Relaxed crystal structures

CsTl2SbF6 (R3), relaxed in r2SCAN+rVV10:
{"group": "R3", "cell": {"a": 6.849, "c": 15.126}, "sites": [["Sb", "3a", 0, 0, 0], ["Tl", "3a", 0, 0, 0.5071], ["Tl", "3a", 0, 0, 0.2591], ["Cs", "3a", 0, 0, 0.7592], ["F", "9b", 0.1922, 0.2442, 0.0867], ["F", "9b", 0.7113, 0.643, 0.9482]]}

Cs2SbF5 (Cmcm), relaxed in r2SCAN+rVV10:
{"group": "Cmcm", "cell": {"a": 6.601, "b": 13.922, "c": 7.112}, "sites": [["Sb", "4c", 0, 0.0864, 0.25], ["Cs", "4c", 0, 0.4437, 0.25], ["Cs", "4c", 0, 0.7612, 0.25], ["F", "4c", 0, 0.2277, 0.25], ["F", "16h", 0.2239, 0.1143, 0.4496]]}

Cs2Tl5SbF10 (P4mm), relaxed in r2SCAN+rVV10:
{"group": "P4mm", "cell": {"a": 6.381, "c": 9.683}, "sites": [["Cs", "2c", 0.5, 0, 0], ["Tl", "1a", 0, 0, 0.2709], ["Tl", "1a", 0, 0, 0.7177], ["Tl", "1b", 0.5, 0.5, 0.2717], ["Tl", "2c", 0.5, 0, 0.5246], ["Sb", "1b", 0.5, 0.5, 0.7451], ["F", "1a", 0, 0, 0.9655], ["F", "1b", 0.5, 0.5, 0.9516], ["F", "4d", 0.2533, 0.2533, 0.3916], ["F", "4d", 0.2774, 0.2774, 0.7945]]}

Cs2Tl5SbF10 (P1), relaxed in r2SCAN+rVV10:
{"group": "P1", "cell": {"a": 6.639, "b": 6.571, "c": 11.402, "alpha": 101.46, "beta": 90.45, "gamma": 125.6}, "sites": [["Sb", "1a", 0, 0, 0], ["Cs", "1a", 0.3825, 0.7715, 0.1528], ["Cs", "1a", 0.682, 0.2872, 0.8886], ["Tl", "1a", 0.7644, 0.5197, 0.2924], ["Tl", "1a", 0.1099, 0.2964, 0.3782], ["Tl", "1a", 0.5695, 0.0826, 0.5125], ["Tl", "1a", 0.9502, 0.8155, 0.6159], ["Tl", "1a", 0.3365, 0.5598, 0.7465], ["F", "1a", 0.2835, 0.1905, 0.1323], ["F", "1a", 0.9056, 0.2169, 0.1097], ["F", "1a", 0.8577, 0.7483, 0.1172], ["F", "1a", 0.1906, 0.847, 0.9368], ["F", "1a", 0.245, 0.3272, 0.943], ["F", "1a", 0.1202, 0.9347, 0.4189], ["F", "1a", 0.5413, 0.6827, 0.3644], ["F", "1a", 0.9054, 0.1864, 0.6838], ["F", "1a", 0.3754, 0.2011, 0.6774], ["F", "1a", 0.2526, 0.6725, 0.5619]]}

Cs2Tl5SbF10 (Cm), relaxed in r2SCAN+rVV10:
{"group": "Cm", "cell": {"a": 13.921, "b": 8.361, "c": 8.626, "beta": 127.85}, "sites": [["Cs", "2a", 0, 0, 0], ["Cs", "2a", 0.4973, 0, 0.49], ["Tl", "2a", 0.5301, 0, 0.9699], ["Tl", "4b", 0.2384, 0.242, 0.516], ["Tl", "4b", 0.2542, 0.2326, 0.9947], ["Sb", "2a", 0.96, 0, 0.4655], ["F", "2a", 0.139, 0, 0.636], ["F", "2a", 0.2497, 0, 0.3607], ["F", "2a", 0.6068, 0, 0.2961], ["F", "2a", 0.7441, 0, 0.8723], ["F", "4b", 0.0003, 0.1762, 0.6682], ["F", "4b", 0.3792, 0.191, 0.8989], ["F", "4b", 0.4917, 0.3305, 0.3251]]}

CsTl2SbF6 (P-1), relaxed in r2SCAN+rVV10:
{"group": "P-1", "cell": {"a": 6.636, "b": 7.026, "c": 8.799, "alpha": 81.7, "beta": 96.08, "gamma": 90.41}, "sites": [["Sb", "2i", 0.0292, 0.7214, 0.1415], ["Cs", "2i", 0.5005, 0.2376, 0.0819], ["Tl", "2i", 0.539, 0.7543, 0.4108], ["Tl", "2i", 0.9968, 0.1993, 0.3565], ["F", "2i", 0.0487, 0.6829, 0.3675], ["F", "2i", 0.2606, 0.9142, 0.1933], ["F", "2i", 0.8109, 0.9201, 0.1753], ["F", "2i", 0.8153, 0.5039, 0.1809], ["F", "2i", 0.2566, 0.5148, 0.1935], ["F", "2i", 0.3502, -0.103, 0.594]]}

Cs2Tl5SbF10 (P1), relaxed in r2SCAN+rVV10:
{"group": "P1", "cell": {"a": 7.061, "b": 6.329, "c": 9.119, "alpha": 86.62, "beta": 95.25, "gamma": 89.49}, "sites": [["Sb", "1a", 0, 0, 0], ["Cs", "1a", 0.4569, 0.5121, 0.9335], ["Cs", "1a", 0.5372, -0.0065, 0.2246], ["Tl", "1a", -0.0739, 0.478, 0.2381], ["Tl", "1a", 0.0297, 1.0357, 0.5431], ["Tl", "1a", 0.3748, 0.5082, 0.4641], ["Tl", "1a", 0.5102, 0.0323, 0.7116], ["Tl", "1a", -0.0481, 0.5135, 0.7741], ["F", "1a", -0.0289, 0.9869, 0.2136], ["F", "1a", 0.1924, 0.2221, 0.0649], ["F", "1a", 0.7936, 0.2439, 0.0198], ["F", "1a", 0.7989, 0.7529, 0.0264], ["F", "1a", 0.2019, 0.7774, 0.0724], ["F", "1a", 0.5904, 0.4797, 0.2623], ["F", "1a", 0.2141, 0.2569, 0.7189], ["F", "1a", 0.3467, 0.1027, 0.4686], ["F", "1a", 0.6379, 0.3969, 0.6421], ["F", "1a", 0.2147, 0.7753, 0.693]]}

Cs2Tl4SbF9 (P1), relaxed in r2SCAN+rVV10:
{"group": "P1", "cell": {"a": 5.992, "b": 6.345, "c": 10.215, "alpha": 77.12, "beta": 88.9, "gamma": 117.29}, "sites": [["Sb", "1a", 0, 0, 0], ["Cs", "1a", 0.2983, 0.5713, 0.1822], ["Cs", "1a", 0.7427, 0.4271, 0.8705], ["Tl", "1a", 0.5832, 0.1501, 0.3465], ["Tl", "1a", -0.1008, 0.7323, 0.4292], ["Tl", "1a", 1.1584, 0.2842, 0.6187], ["Tl", "1a", 0.4748, 0.8615, 0.7003], ["F", "1a", 0.2343, 0.0555, 0.1342], ["F", "1a", 0.8086, 0.0778, 0.1378], ["F", "1a", 0.8411, 0.6433, 0.122], ["F", "1a", 0.2735, 0.9317, 0.9158], ["F", "1a", 0.2321, 0.3793, 0.931], ["F", "1a", -0.0183, 0.1709, 0.4171], ["F", "1a", 0.4658, 0.7133, 0.4509], ["F", "1a", 0.5794, 0.2923, 0.604], ["F", "1a", 0.0783, 0.834, 0.6415]]}

Cs2Tl4SbF9 (P1), relaxed in r2SCAN+rVV10:
{"group": "P1", "cell": {"a": 6.346, "b": 5.993, "c": 10.697, "alpha": 74.33, "beta": 82.91, "gamma": 117.3}, "sites": [["Sb", "1a", 0.073, 0.07, 0.011], ["Cs", "1a", 0.3195, 0.5896, 0.1932], ["Cs", "1a", 0.7753, 0.4567, 0.8815], ["Tl", "1a", 0.5763, 0.1402, 0.3575], ["Tl", "1a", 0.9114, 0.7417, 0.4401], ["Tl", "1a", 0.1702, 0.2928, 0.6298], ["Tl", "1a", 0.5113, 0.895, 0.7113], ["F", "1a", 0.3077, 0.1069, 0.133], ["F", "1a", 0.8575, 0.1236, 0.1488], ["F", "1a", 0.8832, 0.7014, 0.1452], ["F", "1a", 0.2255, 0.8808, 0.9268], ["F", "1a", 0.7627, 0.9069, 0.942], ["F", "1a", 0.9088, 0.1535, 0.462], ["F", "1a", 0.485, 0.6711, 0.4282], ["F", "1a", 0.5975, 0.3502, 0.6526], ["F", "1a", 0.1767, 0.8865, 0.615]]}

Cs2Tl4SbF9 (Cm), relaxed in r2SCAN+rVV10:
{"group": "Cm", "cell": {"a": 10.348, "b": 6.541, "c": 10.802, "beta": 115.19}, "sites": [["Sb", "2a", 0.963, 0, 0.008], ["Cs", "2a", 0.7032, 0, 0.1908], ["Cs", "2a", 0.2733, 0, 0.8813], ["Tl", "2a", 0.4399, 0, 0.3519], ["Tl", "2a", 0.1107, 0, 0.4403], ["Tl", "2a", 0.8638, 0, 0.6275], ["Tl", "2a", 0.5145, 0, 0.6928], ["F", "2a", 0.1608, 0, 0.1495], ["F", "4b", 0.944, 0.2196, 0.1376], ["F", "4b", 0.0524, 0.2305, 0.9353], ["F", "4b", 0.3103, 0.2306, 0.4406], ["F", "4b", 0.1696, 0.2694, 0.6377]]}
